Relaxed structures from a DFT study of these cases:
- an O vacancy with added H near the interface of SiO2 on Si(001) (model 2)
- an O vacancy near the interface of SiO2 on Si(001) (model 2)

They can include metastable forms and reference structures, such as a clean host or a free molecule. Learned potentials proposed many of the starting structures, and made any amorphous part.

A periodic cell (H7O83Si167, net moment 1 μB), relaxed in r2SCAN:
257
Lattice="12.1738 0 0 0 12.1738 0 0.0833 -0.0539 29.9199" pbc="T T T"
H 12.113 8.191 0.058
Si 9.061 6.956 0.212
Si 7.024 10.753 0.549
Si 4.096 5.254 0.673
O 7.846 7.942 0.663
Si 0.929 0.418 0.819
O 8.595 5.583 0.931
H 3.516 1.237 1.128
Si 10.049 3.017 1.091
O 3.853 6.806 1.06
Si 11.157 7.764 1.095
O 2.039 11.431 1.141
Si 4.902 1.764 1.227
Si 0.012 4.102 1.224
Si 10.904 11.652 1.262
Si 7.31 8.847 1.945
O 2.978 9.11 1.885
Si 6.14 0.061 2.22
Si 8.726 4.6 2.237
Si 1.127 2.343 2.301
Si 4.731 3.766 2.374
Si 3.532 7.66 2.417
Si 9.913 1.159 2.483
Si 12.048 6.076 2.466
Si 10.986 9.664 2.469
Si 2.505 10.574 2.456
Si 6.731 4.285 3.54
Si 5.579 8.011 3.509
Si 7.923 0.673 3.639
Si 9.025 9.199 3.625
Si 4.344 11.507 3.62
Si 2.949 3.016 3.685
Si 1.788 6.688 3.708
Si 10.266 5.47 3.824
Si 0.629 10.235 3.831
Si 11.639 1.823 3.878
Si 6.122 6.139 4.902
Si 3.671 1.176 4.981
Si 7.303 2.49 4.994
Si 9.632 7.362 5.049
Si 4.931 9.726 5.02
Si 8.485 11.006 5.022
Si 2.384 4.851 5.056
Si 0.041 12.118 5.135
Si 10.965 3.667 5.162
Si 1.214 8.444 5.172
Si 4.283 5.495 6.314
Si 1.887 0.577 6.425
Si 5.482 1.844 6.354
Si 9.105 3.048 6.431
Si 7.849 6.72 6.41
Si 11.492 7.904 6.439
Si 3.094 9.11 6.407
Si 6.696 10.376 6.408
Si 10.326 11.555 6.411
Si 0.609 4.284 6.491
Si 6.091 0.028 7.744
Si 4.876 3.674 7.72
Si 3.673 7.29 7.749
Si 9.731 1.209 7.772
Si 1.242 2.413 7.779
Si 8.494 4.889 7.768
Si 12.135 6.105 7.822
Si 7.274 8.55 7.773
Si 10.928 9.745 7.79
Si 2.477 10.936 7.783
Si 7.913 0.601 9.123
Si 11.577 1.796 9.13
Si 3.061 3.055 9.12
Si 6.681 4.267 9.128
Si 1.826 6.735 9.124
Si 5.458 7.939 9.134
Si 9.099 9.141 9.139
Si 0.611 10.353 9.121
Si 4.289 11.591 9.129
Si 10.311 5.482 9.16
Si 3.658 1.222 10.501
Si 7.278 2.41 10.473
Si 10.937 3.623 10.47
Si 2.438 4.894 10.456
Si 6.095 6.122 10.473
Si 9.718 7.336 10.5
Si 1.217 8.556 10.51
Si 4.875 9.779 10.5
Si 8.525 10.969 10.511
Si 12.185 12.151 10.525
Si 9.105 2.986 11.816
Si 0.595 4.286 11.787
Si 4.272 5.508 11.81
Si 1.849 0.589 11.888
Si 5.471 1.818 11.877
Si 7.9 6.743 11.859
Si 11.537 7.963 11.86
Si 3.038 9.214 11.86
Si 6.698 10.387 11.866
Si 10.359 11.527 11.9
Si 1.24 2.479 13.135
Si 8.482 4.838 13.103
Si 12.098 6.096 13.139
Si 3.688 7.366 13.124
Si 9.708 1.178 13.224
Si 4.89 3.692 13.182
Si 7.366 8.611 13.239
Si 6.024 -0.02 13.274
Si 10.976 9.734 13.349
Si 2.423 10.958 13.357
Si 1.799 6.785 14.357
Si 11.593 1.866 14.461
Si 3.061 3.092 14.5
Si 6.724 4.277 14.543
Si 10.245 5.464 14.476
Si 5.513 7.972 14.497
Si 7.862 0.546 14.604
Si 9.156 9.139 14.743
Si 0.601 10.362 14.791
Si 4.253 11.529 14.761
Si 2.479 5.03 15.69
Si 10.952 3.666 15.806
Si 6.31 6.212 15.814
Si 3.637 1.329 15.949
Si 7.374 2.451 15.887
Si 9.361 7.075 15.947
Si 12.157 0.195 15.994
Si 1.204 8.366 16.009
Si 4.888 9.593 16.105
Si 8.505 10.997 16.134
O 7.791 6.682 16.49
Si 11.608 6.964 16.827
Si 0.48 4.8 16.955
Si 4.198 6.061 16.991
Si 10.106 0.296 17.198
Si 5.518 1.987 17.215
Si 9.349 2.612 17.184
Si 1.73 1.126 17.313
Si 3.255 8.256 17.27
Si 6.773 9.987 17.52
O 5.232 3.328 18.091
O 5.919 0.848 18.303
H 2.093 0.128 18.35
Si 1.359 3.251 18.468
O 9.165 3.34 18.671
Si 4.24 4.465 18.669
O 11.492 7.465 18.656
O 10.492 9.95 18.753
O 2.995 8.53 18.889
O 2.806 3.783 19.024
Si 5.97 11.58 19.015
H 0.193 7.421 19.087
Si 10.62 11.52 19.236
O 8.94 7.882 19.286
Si 7.36 8.414 19.29
Si 10.402 8.514 19.441
O 6.34 7.148 19.499
O 4.491 11.25 19.61
O 0.436 3.025 19.785
O 12.126 11.745 19.823
O 4.9 4.972 20.059
Si 8.931 3.106 20.255
O 6.954 11.639 20.305
O 8.022 1.794 20.467
Si 2.962 8.312 20.489
H 7.253 9.197 20.54
O 9.589 11.789 20.466
Si 5.438 6.379 20.627
O 2.371 0.031 20.837
O 1.442 7.82 20.872
O 11.06 8.643 20.895
Si 8.181 0.264 20.965
O 10.325 2.799 21.005
O 8.232 4.381 20.974
O 4.131 7.294 20.978
Si 3.656 11.224 20.988
Si 11.917 2.768 21.207
Si 0.788 12.127 21.162
O 3.161 9.709 21.254
Si 12.231 7.89 21.74
O 0.24 1.341 21.766
O 11.696 6.375 21.83
O 6.356 5.979 21.909
O 4.582 11.65 22.233
O 0.121 3.862 22.316
Si 7.342 4.738 22.292
O 0.622 10.988 22.272
H 8.126 0.163 22.425
O 6.557 3.386 22.734
Si 12.002 5.287 22.982
O 0.152 8.643 23.164
O 8.253 5.176 23.565
Si 12.223 10.225 23.553
O 4.961 1.544 23.736
O 1.145 5.812 23.732
Si 4.605 -0.023 23.765
O 10.701 10.725 23.784
O 10.807 5.302 24.046
Si 6.102 2.615 24.086
O 3.142 11.896 24.409
Si 9.415 4.767 24.623
O 5.71 11.386 24.645
O 9.559 3.156 24.737
O 7.333 1.835 24.809
O 8.203 10.617 24.771
O 0.958 10.507 24.865
O 3.243 5.218 24.999
O 5.623 6.33 24.96
O 6.314 8.865 24.959
Si 9.721 11.079 25.027
O 5.481 3.718 25.08
O 9.662 0.52 25.23
Si 1.662 5.411 25.198
Si 8.83 1.898 25.441
Si 6.727 10.374 25.36
Si 4.746 5.079 25.497
Si 2.384 10.977 25.493
O 0.977 3.985 25.604
Si 6.039 7.586 25.89
O 3.294 9.699 25.886
O 9.172 5.446 26.073
O 1.299 6.625 26.209
O 10.307 10.166 26.222
O 2.916 2.472 26.549
O 7.365 7.243 26.745
O 0.452 1.562 26.813
Si 1.378 2.917 26.766
O 4.833 7.89 26.923
O 2.149 11.763 26.881
O 8.749 2.218 27.019
O 6.681 10.525 26.99
O 4.722 5.144 27.113
H 3.621 2.635 27.185
Si 8.264 6.016 27.287
Si 3.723 8.992 27.29
O 12.018 8.504 27.495
Si 1.091 7.434 27.602
Si 11.126 9.874 27.574
Si 0.898 0.237 27.67
O 7.295 4.803 27.772
O 12.002 11.214 27.841
O 2.42 8.303 27.951
O 5.419 2.909 28.086
O 1.138 3.699 28.143
Si 5.758 4.501 28.16
O 5.503 0.288 28.264
O 4.421 10.048 28.313
Si 5.836 10.861 28.365
O 9.279 0.153 28.496
Si 8.865 1.72 28.538
O 9.149 6.585 28.524
O 0.908 6.28 28.74
O 10.002 9.79 28.763
Si 5.854 1.667 29.05
O 1.267 0.749 29.165
O 7.448 1.817 29.303
Si 1.301 4.788 29.306
O 9.865 2.655 29.397
O 5.477 5.13 29.611
Si 9.388 11.097 29.589
O 2.872 4.724 29.756

A periodic cell (H7O83Si167, charge +1), relaxed in r2SCAN:
257
Lattice="12.1738 0 0 0 12.1738 0 0.0833 -0.0539 29.9199" pbc="T T T"
H 12.126 8.206 0.06
Si 9.065 6.972 0.206
Si 7.02 10.767 0.54
Si 4.101 5.263 0.675
O 7.85 7.958 0.661
Si 0.935 0.427 0.807
O 8.6 5.601 0.93
H 3.518 1.248 1.135
Si 10.052 3.028 1.08
O 3.853 6.816 1.058
Si 11.162 7.777 1.087
O 2.043 11.441 1.139
Si 4.904 1.777 1.224
Si 0.016 4.112 1.22
Si 10.907 11.665 1.25
Si 7.311 8.864 1.936
O 2.982 9.12 1.885
Si 6.144 0.073 2.211
Si 8.729 4.611 2.227
Si 1.13 2.352 2.292
Si 4.732 3.776 2.375
Si 3.534 7.67 2.411
Si 9.918 1.171 2.473
Si 12.049 6.088 2.458
Si 10.989 9.678 2.458
Si 2.51 10.585 2.45
Si 6.735 4.295 3.53
Si 5.583 8.021 3.5
Si 7.928 0.684 3.629
Si 9.028 9.212 3.615
Si 4.35 11.518 3.61
Si 2.95 3.024 3.677
Si 1.788 6.697 3.7
Si 10.268 5.48 3.816
Si 0.63 10.246 3.821
Si 11.643 1.833 3.867
Si 6.127 6.149 4.89
Si 3.675 1.184 4.969
Si 7.308 2.501 4.983
Si 2.387 4.86 5.044
Si 9.635 7.375 5.037
Si 4.934 9.735 5.008
Si 8.489 11.018 5.011
Si 10.97 3.677 5.15
Si 0.045 12.129 5.122
Si 1.216 8.454 5.161
Si 5.486 1.853 6.339
Si 4.287 5.503 6.298
Si 1.892 0.587 6.409
Si 9.11 3.059 6.418
Si 7.853 6.731 6.398
Si 11.496 7.915 6.426
Si 3.097 9.121 6.394
Si 6.7 10.384 6.395
Si 10.331 11.566 6.396
Si 0.614 4.295 6.478
Si 6.093 0.036 7.728
Si 4.88 3.682 7.702
Si 3.676 7.298 7.73
Si 9.736 1.22 7.754
Si 1.249 2.422 7.76
Si 8.499 4.899 7.754
Si 12.141 6.116 7.806
Si 7.278 8.56 7.761
Si 10.935 9.757 7.774
Si 2.482 10.948 7.767
Si 7.916 0.608 9.1
Si 11.584 1.804 9.107
Si 3.068 3.06 9.102
Si 6.683 4.276 9.109
Si 10.318 5.491 9.143
Si 1.832 6.743 9.107
Si 5.457 7.949 9.115
Si 9.107 9.154 9.12
Si 0.62 10.367 9.105
Si 4.292 11.601 9.113
Si 7.275 2.413 10.447
Si 10.946 3.628 10.447
Si 2.447 4.901 10.435
Si 12.193 -0.008 10.508
Si 3.663 1.231 10.488
Si 6.09 6.13 10.451
Si 9.727 7.348 10.477
Si 1.234 8.569 10.489
Si 4.874 9.787 10.48
Si 8.527 10.98 10.492
Si 9.11 2.982 11.779
Si 0.609 4.279 11.765
Si 4.271 5.516 11.799
Si 7.898 6.765 11.821
Si 11.549 7.988 11.83
Si 6.697 10.394 11.839
Si 1.856 0.59 11.876
Si 5.477 1.822 11.864
Si 3.046 9.224 11.853
Si 10.365 11.539 11.876
Si 8.476 4.845 13.033
Si 1.266 2.484 13.13
Si 12.162 6.12 13.086
Si 3.704 7.376 13.118
Si 9.693 1.182 13.203
Si 4.893 3.697 13.168
Si 7.362 8.621 13.212
Si 6.015 -0.024 13.254
Si 10.988 9.753 13.327
Si 2.421 10.964 13.353
Si 11.602 1.815 14.434
Si 10.249 5.505 14.351
Si 1.822 6.799 14.362
Si 3.08 3.092 14.515
Si 6.74 4.316 14.505
Si 5.529 7.987 14.497
Si 7.857 0.52 14.582
Si 9.153 9.168 14.702
Si 0.598 10.362 14.791
Si 4.25 11.529 14.753
Si 11.228 3.796 15.581
Si 2.557 5.06 15.688
Si 7.306 2.446 15.801
Si 6.38 6.238 15.807
Si 9.442 7.107 15.862
Si 12.149 0.191 16.014
Si 3.628 1.313 15.964
Si 1.157 8.35 16.015
Si 4.853 9.59 16.096
Si 8.464 10.969 16.133
O 7.909 6.653 16.425
H 10.153 3.387 16.765
Si 0.567 4.864 16.981
Si 4.26 6.083 17.019
Si 11.589 7.025 17.096
Si 10.097 0.192 17.233
Si 5.512 1.99 17.208
Si 1.726 1.111 17.329
Si 3.227 8.252 17.3
Si 9.051 2.351 17.361
Si 6.732 9.96 17.526
O 5.256 3.326 18.094
O 6.078 0.879 18.253
H 2.083 0.111 18.364
Si 1.377 3.233 18.471
Si 4.267 4.464 18.685
O 11.397 7.446 18.67
O 8.806 3.028 18.818
O 10.447 9.928 18.78
O 3.02 8.562 18.902
O 2.828 3.77 18.99
Si 6.008 11.613 18.99
Si 7.324 8.405 19.332
Si 10.63 11.462 19.299
O 8.89 7.911 19.352
O 6.319 7.118 19.475
Si 10.412 8.458 19.452
O 4.513 11.417 19.588
O 0.456 3.029 19.777
O 12.15 11.71 19.822
O 4.897 4.964 20.084
O 7.039 11.614 20.231
Si 8.831 2.995 20.455
Si 2.982 8.357 20.515
O 9.644 11.809 20.537
Si 5.427 6.385 20.641
H 7.115 9.192 20.565
O 2.372 0.055 20.841
O 10.345 2.835 20.941
O 11.038 8.656 20.918
O 8.023 1.71 20.974
O 4.132 7.305 20.977
O 1.496 7.916 20.967
Si 3.697 11.302 20.981
Si 8.2 0.108 21.118
O 8.181 4.338 21.063
Si 11.925 2.774 21.203
O 3.288 9.765 21.223
Si 0.793 12.115 21.175
O 0.216 1.332 21.744
Si 0.061 7.907 21.723
O 11.743 6.373 21.795
O 6.352 6.023 21.922
O 4.624 11.753 22.216
O 0.123 3.86 22.313
O 0.637 10.982 22.286
Si 7.287 4.765 22.364
H 8.081 11.876 22.514
O 6.439 3.458 22.8
Si 12.006 5.3 22.963
O 0.109 8.635 23.174
O 8.21 5.192 23.624
Si 12.209 10.211 23.56
O 1.14 5.804 23.74
Si 4.601 0 23.777
O 4.914 1.574 23.822
O 10.696 10.748 23.782
O 10.782 5.317 23.996
Si 6.061 2.644 24.15
O 3.134 11.857 24.376
Si 9.418 4.78 24.632
O 5.717 11.397 24.631
O 9.562 3.167 24.733
O 7.329 1.857 24.798
O 8.205 10.612 24.792
O 0.947 10.488 24.872
O 3.224 5.202 25.036
O 5.59 6.34 24.977
O 6.3 8.873 24.954
Si 9.721 11.089 25.032
O 9.648 0.532 25.226
O 5.477 3.725 25.186
Si 1.642 5.407 25.21
Si 8.824 1.913 25.436
Si 6.721 10.379 25.361
Si 4.724 5.094 25.546
Si 2.376 10.963 25.484
O 0.946 3.987 25.616
Si 6.036 7.597 25.892
O 3.294 9.695 25.892
O 9.208 5.45 26.091
O 1.283 6.627 26.215
O 10.322 10.184 26.224
O 2.898 2.472 26.544
O 7.381 7.249 26.717
O 0.436 1.563 26.82
Si 1.361 2.918 26.77
O 4.856 7.915 26.95
O 2.147 11.772 26.861
O 8.738 2.233 27.015
O 6.661 10.534 26.99
H 3.604 2.64 27.177
O 4.708 5.189 27.161
Si 8.275 6.03 27.282
Si 3.724 9 27.301
O 12.017 8.507 27.507
Si 1.09 7.438 27.606
Si 11.132 9.88 27.578
Si 0.903 0.238 27.665
O 7.297 4.825 27.772
O 12.014 11.212 27.86
O 2.423 8.3 27.955
O 5.423 2.933 28.094
O 1.139 3.699 28.152
Si 5.764 4.524 28.174
O 5.498 0.306 28.264
O 4.403 10.07 28.324
Si 5.82 10.878 28.362
O 9.279 0.164 28.488
Si 8.863 1.731 28.531
O 9.151 6.607 28.521
O 0.912 6.285 28.748
O 10 9.798 28.762
Si 5.856 1.685 29.046
O 1.284 0.754 29.158
O 7.45 1.824 29.306
Si 1.31 4.794 29.305
O 9.867 2.665 29.39
O 5.499 5.136 29.638
Si 9.387 11.108 29.579
O 2.881 4.727 29.758

A periodic cell (H7O83Si167, charge +1), relaxed in r2SCAN:
257
Lattice="12.1738 0 0 0 12.1738 0 0.0833 -0.0539 29.9199" pbc="T T T"
H 12.121 8.184 0.058
Si 9.061 6.95 0.202
Si 7.019 10.746 0.538
Si 4.092 5.245 0.665
O 7.846 7.937 0.655
Si 0.924 0.408 0.809
O 8.592 5.58 0.929
H 3.513 1.228 1.127
Si 10.047 3.009 1.086
O 3.844 6.795 1.056
Si 11.156 7.757 1.086
O 2.033 11.422 1.139
Si 4.899 1.757 1.219
Si 0.01 4.095 1.217
Si 10.899 11.645 1.255
Si 7.307 8.842 1.933
O 2.971 9.1 1.886
Si 6.138 0.053 2.21
Si 8.721 4.592 2.228
Si 1.121 2.333 2.293
Si 4.724 3.757 2.367
Si 3.526 7.649 2.41
Si 9.91 1.151 2.478
Si 12.042 6.068 2.459
Si 10.982 9.656 2.461
Si 2.501 10.566 2.451
Si 6.725 4.274 3.53
Si 5.575 8.001 3.498
Si 7.918 0.664 3.631
Si 9.02 9.19 3.615
Si 4.342 11.498 3.61
Si 2.943 3.006 3.675
Si 1.78 6.677 3.702
Si 10.261 5.46 3.817
Si 0.622 10.226 3.825
Si 11.636 1.813 3.871
Si 6.116 6.129 4.89
Si 3.664 1.165 4.971
Si 7.296 2.481 4.985
Si 2.378 4.839 5.047
Si 9.626 7.353 5.039
Si 4.925 9.715 5.008
Si 8.48 10.997 5.011
Si 0.035 12.108 5.128
Si 10.96 3.657 5.153
Si 1.207 8.433 5.163
Si 5.474 1.833 6.344
Si 4.277 5.485 6.301
Si 1.882 0.566 6.415
Si 9.099 3.037 6.421
Si 7.843 6.708 6.398
Si 11.485 7.893 6.428
Si 3.088 9.1 6.396
Si 6.691 10.364 6.396
Si 10.32 11.546 6.402
Si 0.603 4.273 6.482
Si 6.084 0.015 7.731
Si 4.868 3.665 7.707
Si 3.666 7.279 7.736
Si 9.722 1.199 7.763
Si 1.235 2.401 7.768
Si 8.488 4.878 7.756
Si 12.128 6.095 7.811
Si 7.267 8.538 7.76
Si 10.922 9.735 7.778
Si 2.472 10.923 7.772
Si 7.902 0.588 9.112
Si 11.568 1.785 9.119
Si 3.053 3.046 9.107
Si 6.675 4.253 9.114
Si 10.304 5.469 9.147
Si 1.82 6.724 9.11
Si 5.451 7.927 9.12
Si 9.091 9.131 9.123
Si 0.605 10.344 9.11
Si 4.284 11.577 9.117
Si 2.428 4.886 10.446
Si 3.655 1.212 10.482
Si 7.261 2.395 10.462
Si 10.927 3.61 10.46
Si 6.087 6.109 10.456
Si 9.708 7.325 10.482
Si 1.212 8.545 10.495
Si 4.873 9.764 10.489
Si 8.512 10.954 10.498
Si 12.176 12.139 10.515
Si 9.095 2.96 11.799
Si 0.588 4.269 11.78
Si 4.268 5.486 11.796
Si 7.89 6.736 11.84
Si 11.527 7.956 11.84
Si 3.033 9.203 11.846
Si 1.844 0.591 11.863
Si 5.456 1.801 11.873
Si 6.691 10.373 11.863
Si 10.345 11.514 11.886
Si 1.235 2.467 13.133
Si 8.453 4.818 13.063
Si 12.097 6.093 13.117
Si 3.705 7.353 13.103
Si 9.69 1.155 13.218
Si 4.866 3.672 13.181
Si 7.361 8.593 13.235
Si 10.965 9.718 13.334
Si 2.441 10.968 13.324
Si 6.019 12.142 13.272
Si 1.809 6.756 14.326
Si 11.586 1.831 14.439
Si 10.229 5.405 14.422
Si 3.04 3.083 14.519
Si 6.715 4.244 14.525
Si 5.508 7.965 14.504
Si 7.854 0.524 14.609
Si 0.591 10.423 14.737
Si 9.143 9.146 14.753
Si 4.246 11.53 14.757
Si 2.465 5.039 15.713
Si 10.937 3.623 15.782
Si 6.292 6.176 15.791
Si 7.375 2.436 15.886
Si 9.322 7.027 15.864
Si 1.397 8.477 15.861
Si 12.138 0.194 16.006
Si 3.633 1.32 15.966
Si 4.879 9.594 16.103
Si 8.481 10.983 16.159
O 7.802 6.609 16.438
H 12.177 7.86 16.483
Si 0.458 4.707 16.978
Si 4.197 6.042 17.025
Si 10.099 0.255 17.229
Si 5.525 1.985 17.221
Si 9.347 2.581 17.201
Si 1.732 1.069 17.327
Si 11.277 6.686 17.289
Si 3.291 8.244 17.343
Si 6.743 9.974 17.549
O 5.24 3.329 18.09
H 2.085 0.049 18.344
O 5.961 0.853 18.294
Si 1.353 3.166 18.506
O 9.191 3.343 18.668
Si 4.231 4.434 18.699
O 11.26 7.321 18.775
O 10.522 9.889 18.759
O 3.007 8.536 18.93
O 2.8 3.729 19.009
Si 5.961 11.593 19.026
Si 10.628 11.447 19.259
Si 7.248 8.423 19.377
O 6.299 7.088 19.479
O 8.83 8.001 19.474
Si 10.373 8.472 19.518
O 4.471 11.312 19.601
O 0.432 2.961 19.81
O 12.124 11.728 19.834
O 4.856 4.942 20.094
Si 8.936 3.089 20.257
O 6.957 11.623 20.302
O 8.043 1.762 20.42
Si 2.968 8.319 20.548
O 9.582 11.734 20.469
H 6.934 9.195 20.597
Si 5.417 6.349 20.651
O 2.354 0.03 20.845
Si 8.19 0.244 20.962
O 10.322 2.785 21.018
O 8.218 4.356 20.963
O 4.136 7.285 21.005
O 1.483 7.853 20.978
O 11.052 8.672 20.955
Si 3.662 11.256 21
Si 11.909 2.734 21.245
Si 0.776 12.096 21.19
O 3.233 9.727 21.269
O 0.21 1.301 21.802
O 11.705 6.362 21.823
Si 12.23 7.885 21.754
O 6.357 5.952 21.911
O 4.595 11.714 22.224
O 0.127 3.846 22.322
Si 7.345 4.713 22.298
O 0.631 10.939 22.278
H 8.13 0.174 22.422
O 6.561 3.361 22.736
Si 12.01 5.283 22.978
O 0.127 8.609 23.204
O 8.263 5.158 23.556
Si 12.214 10.192 23.569
O 1.157 5.796 23.727
Si 4.599 -0.01 23.776
O 4.943 1.559 23.783
O 10.701 10.727 23.783
O 10.815 5.292 24.043
Si 6.108 2.612 24.105
O 3.134 11.877 24.397
Si 9.426 4.756 24.621
O 5.707 11.384 24.637
O 9.566 3.145 24.734
O 7.34 1.82 24.812
O 8.202 10.625 24.768
O 0.951 10.493 24.876
O 3.249 5.194 24.998
O 5.615 6.34 24.955
O 6.318 8.866 24.955
Si 9.723 11.074 25.028
O 5.517 3.733 25.093
O 9.672 0.514 25.241
Si 1.669 5.396 25.195
Si 8.837 1.889 25.443
Si 6.726 10.376 25.355
Si 4.753 5.082 25.5
Si 2.38 10.964 25.491
O 0.979 3.973 25.601
Si 6.042 7.589 25.887
O 3.296 9.69 25.884
O 9.176 5.436 26.069
O 1.308 6.611 26.207
O 10.304 10.152 26.219
O 2.914 2.458 26.555
O 7.372 7.237 26.735
O 0.449 1.55 26.807
Si 1.375 2.904 26.763
O 4.845 7.894 26.93
O 2.152 11.755 26.878
O 8.75 2.217 27.02
O 6.676 10.526 26.985
O 4.727 5.151 27.116
H 3.618 2.634 27.189
Si 8.268 6.011 27.279
Si 3.724 8.986 27.289
O 12.019 8.491 27.493
Si 1.095 7.423 27.595
Si 11.128 9.861 27.569
Si 0.898 0.225 27.662
O 7.3 4.802 27.776
O 12.003 11.201 27.84
O 2.423 8.291 27.949
O 5.423 2.909 28.084
O 1.129 3.686 28.141
Si 5.763 4.502 28.158
O 5.499 0.287 28.262
O 4.414 10.048 28.314
Si 5.828 10.86 28.356
O 9.276 0.144 28.491
Si 8.864 1.711 28.535
O 9.154 6.58 28.517
O 0.908 6.272 28.738
O 10.004 9.778 28.761
Si 5.855 1.665 29.042
O 1.263 0.739 29.16
O 7.448 1.808 29.304
Si 1.299 4.779 29.296
O 9.866 2.642 29.397
O 5.479 5.123 29.614
Si 9.387 11.086 29.578
O 2.869 4.709 29.751
